Relaxed point defects in CaGeO3 (I41/a)

Each is one defect in a periodic cell, named by the atoms that it adds and removes. Nearby atoms may have rearranged, and its site needn't be the most stable one. Unless it was free, the lattice is the bulk crystal's, which may come from another functional.

One O vacancy (Ca16Ge16O47), relaxed in r2SCAN:
79
Lattice="6.2596 -6.2596 6.1816 6.2596 6.2596 6.1816 -6.2596 6.2596 6.1816" pbc="T T T"
O 1.041 2.19 2.62
Ca 1.524 -0.026 3.246
O 3.59 0.966 3.739
O -0.526 0.529 4.475
Ca 0.011 3.11 4.609
O 3.654 -2.567 4.797
O -2.301 2.719 5.192
O 2.296 3.499 5.201
O 1.734 -0.321 5.546
O 5.44 2.108 5.79
Ge 2.949 -1.548 6.114
Ca -3.098 4.648 6.1
Ca 6.262 -0.002 6.192
Ca 3.195 1.582 6.175
Ge 2.926 4.71 6.273
O 5.401 -4.165 6.564
O 0.49 1.829 6.62
O -0.53 4.406 6.596
O 4.117 -0.488 6.821
O 1.723 5.929 6.866
O 3.667 3.663 7.551
Ge 6.253 -3.144 7.72
Ge -0.014 3.135 7.723
Ca 6.268 3.14 7.714
O -0.512 6.795 7.928
O 6.643 0.84 8.298
O 5.913 5.463 8.293
O -2.846 4.915 8.535
O 2.792 1.387 8.58
O 3.621 7.254 8.627
O 1.281 3.662 8.812
O 5.237 -2.303 8.881
O -1.307 2.647 8.852
Ge 1.585 0.185 9.196
Ge -1.593 6.082 9.184
Ca 3.13 -3.129 9.255
Ca 4.707 -0.023 9.285
Ge 3.121 3.139 9.284
Ge 9.377 3.138 9.265
Ca 1.553 6.303 9.3
Ca -3.139 9.37 9.252
Ge 7.843 0.179 9.36
Ge 4.682 6.095 9.35
O 4.969 2.629 9.686
O 7.539 3.654 9.719
O 1.05 8.557 9.696
O 2.649 -0.988 9.898
O 3.475 4.9 9.947
O 9.059 1.396 9.959
O 0.383 0.827 10.273
O -0.397 5.43 10.256
O 6.796 -0.549 10.634
Ca 0.034 3.144 10.831
Ge 6.234 3.12 10.831
Ge 0.016 9.414 10.831
O 2.569 2.681 10.971
O 4.508 0.288 11.698
O 2.144 6.721 11.74
O 10.371 -0.486 11.757
O 6.771 1.831 11.929
O 5.741 4.416 11.955
O 0.865 10.481 11.964
Ge 6.22 0.003 12.353
Ca 12.481 0.015 12.371
Ge 3.071 1.455 12.36
Ca 9.402 1.571 12.378
Ca 3.1 4.635 12.371
Ge 6.241 6.256 12.402
Ge 3.302 7.785 12.452
O 0.842 4.171 12.787
O 4.505 6.58 13.077
O 3.916 2.696 13.326
O 8.546 3.502 13.341
O 2.588 8.871 13.718
Ca 6.211 3.081 13.934
O 6.768 5.717 14.118
O 2.649 5.269 14.843
Ca 4.696 6.205 15.496
O 5.207 3.967 15.878
